Computed properties of Fr3Cs3H2Br4 (C2/m)

This crystal was derived from Fr3HF2 (P-3m1; itself a constructed crystal) by replacing 50% of the Fr by Cs in an ordered pattern, then replacing F by Br.

How was it computed?
Structure relaxed by r2SCAN in our DFT code. Also run on that structure: the hybrid HSE06 (our DFT code). Relaxed separately: PBEsol (our DFT code).

Computing times, on virtual CPUs of a shared AMD EPYC server
Method | k-points | One run
r2SCAN (our DFT code) | 5×3×5 | 87 s on 2 CPUs
PBEsol (our DFT code) | 5×3×5 | 94 s on 1 CPU
r2SCAN+SOC (our DFT code) | 5×3×5 | 2.6 min on 16 CPUs
r2SCANh (VASP) | 3×2×3 | not given
HSE06 (our DFT code) | 3×2×3 | 66 s on 2 CPUs
One run is the wall time to compute the 12-atom cell from scratch, at fixed geometry with those k-points, plus any analysis of its bands, orbitals and charges, which differs between methods.

The formation energy's elemental references include the Br2 molecule.

Where are the atoms?
The crystal is monoclinic (C2/m). Its primitive cell in POSCAR format:
Fr3Cs3H2Br4
1.0
-5.007 0 0
0 8.675 -0.0015
2.5035 -4.3354 -12.4059
H Br Cs Fr
2 4 3 3
Direct
0.7487 0.7578 0.4973
0.2513 0.2422 0.5027
0.5898 0.9259 0.1796
0.0913 0.4219 0.1827
0.4102 0.0741 0.8204
0.9087 0.5781 0.8173
0 0 0
0.8208 0.1523 0.6416
0.1792 0.8477 0.3584
0.5 0.5 0
0.3173 0.653 0.6345
0.6827 0.347 0.3655

What does the calculation predict?
Property | r2SCAN | HSE06 | PBEsol
Band gap (eV) | 3.18 | 3.73 | 2.69
Formation energy (eV/atom) | −1.447 | n/a | −1.276
Volume per atom (Å³) | 44.91 | n/a | 42.55
Bulk modulus (GPa) | n/a | n/a | 10
Harmonic-mean electron mass (m_e) | 0.470 | n/a | 0.439
Long-wavelength refractive index | 1.62 | n/a | 1.70

In r2SCAN the gap is nearly direct; the valence edge is mainly H s. OFR2 in the program VASP has no result, as it failed a test of convergence.

What is known of its stability?
At 0 K, r2SCAN finds a vibration that is very soft or unstable.